Relaxed structures: CaIr2Si

In CaIr2Si, one Si atom in 8 was replaced by Al, Ge or Pb. All runs used one cell of 32 atoms, in which the atoms and the lattice relaxed.

CaIr2Si (I41/amd), relaxed in r2SCAN:
{"group": "I4_1/amd", "origin": 2, "cell": {"a": 4.157, "c": 33.398}, "sites": [["Ca", "8e", 0, 0.25, 0.0487], ["Ir", "4a", 0, 0.25, 0.875], ["Ir", "4b", 0, 0.25, 0.375], ["Ir", "8e", 0, 0.25, 0.2314], ["Si", "8e", 0, 0.25, 0.1615]]}

CaIr2Si (I41/amd), relaxed in PBEsol:
{"group": "I4_1/amd", "origin": 2, "cell": {"a": 4.129, "c": 33.399}, "sites": [["Ca", "8e", 0, 0.25, 0.0488], ["Ir", "4a", 0, 0.25, 0.875], ["Ir", "4b", 0, 0.25, 0.375], ["Ir", "8e", 0, 0.25, 0.2315], ["Si", "8e", 0, 0.25, 0.1617]]}

Al substituting for Si in CaIr2Si (I41/amd), 1 in 8, relaxed in r2SCAN:
32
Lattice="4.1887 4.1793 0 4.1888 -4.1793 0 -2.0944 -2.0896 -16.6314" pbc="T T T"
Ir 0 0 -16.624
Ir 4.189 0 -16.625
Ir 2.094 2.09 -16.622
Si 2.094 -4.176 -15.418
Si 2.095 -0.003 -15.418
Ca 0.002 -2.087 -14.099
Ca 4.187 -2.093 -14.099
Ir 2.088 -4.178 -13.082
Ir 2.101 -0.001 -13.082
Ir 2.094 -2.09 -11.875
Ir 2.094 2.09 -11.877
Ca 0 0 -10.858
Ca 4.189 0 -10.834
Si 2.094 -2.09 -9.528
Si 2.094 2.09 -9.53
Ir 2.12 -4.18 -8.362
Ir 0 -2.065 -8.364
Ir 4.189 -2.115 -8.364
Ir 2.068 0 -8.362
Si 0 0 -7.144
Al 4.189 0 -7.068
Ca 2.094 -2.09 -5.798
Ca 2.094 2.09 -5.799
Ir 0 0 -4.793
Ir 4.189 0 -4.605
Ir 2.06 0.001 -3.546
Ir 6.318 -0.001 -3.546
Ca 4.188 -2.1 -2.505
Ca 4.189 2.1 -2.505
Si 2.092 0 -1.2
Si 6.286 0 -1.2
Ir 4.189 0 -0.001

Al substituting for Si in CaIr2Si (I41/amd), 1 in 8, relaxed in PBEsol:
32
Lattice="4.1614 4.1523 0 4.1615 -4.1524 0 -2.0807 -2.0762 -16.6295" pbc="T T T"
Ir 0 0 -16.62
Ir 4.161 0 -16.622
Ir 2.081 2.076 -16.619
Si 2.08 -4.149 -15.408
Si 2.082 -0.004 -15.408
Ca 0.001 -2.073 -14.099
Ca 4.16 -2.08 -14.099
Ir 2.074 -4.152 -13.079
Ir 2.087 -0.001 -13.079
Ir 2.081 -2.076 -11.878
Ir 2.081 2.076 -11.878
Ca 0 0 -10.854
Ca 4.161 0 -10.834
Si 2.081 -2.076 -9.539
Si 2.081 2.076 -9.539
Ir 2.103 -4.153 -8.363
Ir 0 -2.054 -8.365
Ir 4.162 -2.098 -8.365
Ir 2.058 0 -8.363
Si 0 0 -7.139
Al 4.161 0 -7.052
Ca 2.081 -2.076 -5.795
Ca 2.081 2.076 -5.796
Ir 0 0 -4.797
Ir 4.161 0 -4.605
Ir 2.044 0.001 -3.543
Ir 6.279 -0.001 -3.543
Ca 4.161 -2.086 -2.504
Ca 4.162 2.086 -2.504
Si 2.077 0 -1.206
Si 6.246 0 -1.206
Ir 4.161 0 -0.001

Ge substituting for Si in CaIr2Si (I41/amd), 1 in 8, relaxed in r2SCAN:
32
Lattice="4.1629 4.1632 0 4.1629 -4.1632 0 -2.0814 -2.0816 -16.7555" pbc="T T T"
Ir 2.081 -2.082 -16.747
Ir 0 0 -16.747
Ir 4.163 0 -16.747
Ir 2.081 2.082 -16.745
Si 2.082 -4.163 -15.532
Si 2.081 0 -15.532
Ca 0 -2.082 -14.203
Ca 4.163 -2.081 -14.203
Ir 2.082 -4.163 -13.196
Ir 2.081 0 -13.196
Ir 2.081 -2.082 -11.962
Ir 2.081 2.082 -11.962
Ca 0 0 -10.952
Ca 4.163 0 -10.949
Si 2.081 -2.082 -9.621
Si 2.081 2.082 -9.621
Ir 2.105 -4.163 -8.418
Ir 0 -2.059 -8.416
Ir 4.163 -2.104 -8.416
Ir 2.058 0 -8.418
Si 0 0 -7.173
Ge 4.163 0 -7.112
Ca 2.081 -2.082 -5.816
Ca 2.081 2.082 -5.816
Ir 0 0 -4.828
Ir 4.163 0 -4.705
Ir 2.06 0 -3.544
Ir 6.265 0 -3.544
Ca 4.163 -2.088 -2.535
Ca 4.163 2.088 -2.535
Si 2.08 0 -1.205
Si 6.245 0 -1.205

Ge substituting for Si in CaIr2Si (I41/amd), 1 in 8, relaxed in PBEsol:
32
Lattice="4.136 4.136 0 4.136 -4.136 0 -2.068 -2.068 -16.7558" pbc="T T T"
Ir 2.068 -2.068 -16.747
Ir 0 0 -16.747
Ir 4.136 0 -16.746
Ir 2.068 2.068 -16.746
Si 2.068 -4.136 -15.522
Si 2.068 0 -15.522
Ca 0 -2.069 -14.205
Ca 4.136 -2.067 -14.205
Ir 2.068 -4.136 -13.193
Ir 2.068 0 -13.193
Ir 2.068 -2.068 -11.966
Ir 2.068 2.068 -11.966
Ca 0 0 -10.95
Ca 4.136 0 -10.948
Si 2.068 -2.068 -9.632
Si 2.068 2.068 -9.632
Ir 2.089 -4.136 -8.419
Ir 4.136 -2.088 -8.418
Ir 0 -2.048 -8.418
Ir 2.047 0 -8.419
Si 0 0 -7.166
Ge 4.136 0 -7.1
Ca 2.068 -2.068 -5.816
Ca 2.068 2.068 -5.817
Ir 0 0 -4.828
Ir 4.136 0 -4.702
Ir 2.045 0 -3.545
Ir 6.227 0 -3.545
Ca 4.136 -2.073 -2.532
Ca 4.136 2.073 -2.532
Si 2.067 0 -1.214
Si 6.205 0 -1.214

Pb substituting for Si in CaIr2Si (I41/amd), 1 in 8, relaxed in r2SCAN:
32
Lattice="4.1744 4.1921 0 4.1744 -4.1922 0 -2.0872 -2.0961 -16.9669" pbc="T T T"
Ir 2.087 -2.096 -16.93
Ir 0 0 -16.926
Ir 4.174 0 -16.926
Ir 2.087 2.096 -16.917
Si 2.087 -4.188 -15.719
Si 2.088 -0.004 -15.719
Ca 0.001 -2.093 -14.399
Ca 4.174 -2.099 -14.399
Ir 2.079 -4.192 -13.38
Ir 2.096 0 -13.38
Ir 2.087 -2.096 -12.187
Ir 2.087 2.096 -12.188
Ca 0 0 -11.171
Ca 4.174 0 -11.122
Si 2.087 -2.096 -9.829
Si 2.087 2.096 -9.83
Ir 2.173 -4.192 -8.668
Ir 4.174 -2.179 -8.658
Ir 0 -2.014 -8.658
Ir 2.001 0 -8.668
Si 0 0 -7.312
Pb 4.174 0 -7.109
Ca 2.087 -2.096 -5.784
Ca 2.087 2.096 -5.786
Ir 0 0 -4.939
Ir 4.174 0 -4.491
Ir 2.005 0.001 -3.503
Ir 6.344 -0.001 -3.503
Ca 4.173 -2.121 -2.488
Ca 4.175 2.121 -2.488
Si 2.08 0 -1.162
Si 6.268 0 -1.162

Pb substituting for Si in CaIr2Si (I41/amd), 1 in 8, relaxed in PBEsol:
32
Lattice="4.1454 4.1643 0 4.1455 -4.1644 0 -2.0727 -2.0821 -16.9645" pbc="T T T"
Ir 2.073 -2.082 -16.928
Ir 0 0 -16.925
Ir 4.145 0 -16.924
Ir 2.073 2.082 -16.916
Si 2.072 -4.161 -15.709
Si 2.073 -0.004 -15.709
Ca 0 -2.079 -14.398
Ca 4.145 -2.085 -14.398
Ir 2.064 -4.165 -13.377
Ir 2.081 0 -13.377
Ir 2.073 -2.082 -12.187
Ir 2.073 2.082 -12.187
Ca 0 0 -11.167
Ca 4.145 0 -11.121
Si 2.073 -2.082 -9.839
Si 2.073 2.082 -9.839
Ir 2.152 -4.164 -8.668
Ir 4.145 -2.158 -8.657
Ir 0 -2.006 -8.657
Ir 1.994 0 -8.668
Si 0 0 -7.309
Pb 4.145 0 -7.092
Ca 2.073 -2.082 -5.779
Ca 2.073 2.082 -5.782
Ir 0 0 -4.943
Ir 4.145 0 -4.486
Ir 1.986 0.002 -3.504
Ir 6.305 -0.002 -3.504
Ca 4.144 -2.105 -2.483
Ca 4.147 2.104 -2.483
Si 2.066 -0.001 -1.172
Si 6.225 0.001 -1.172
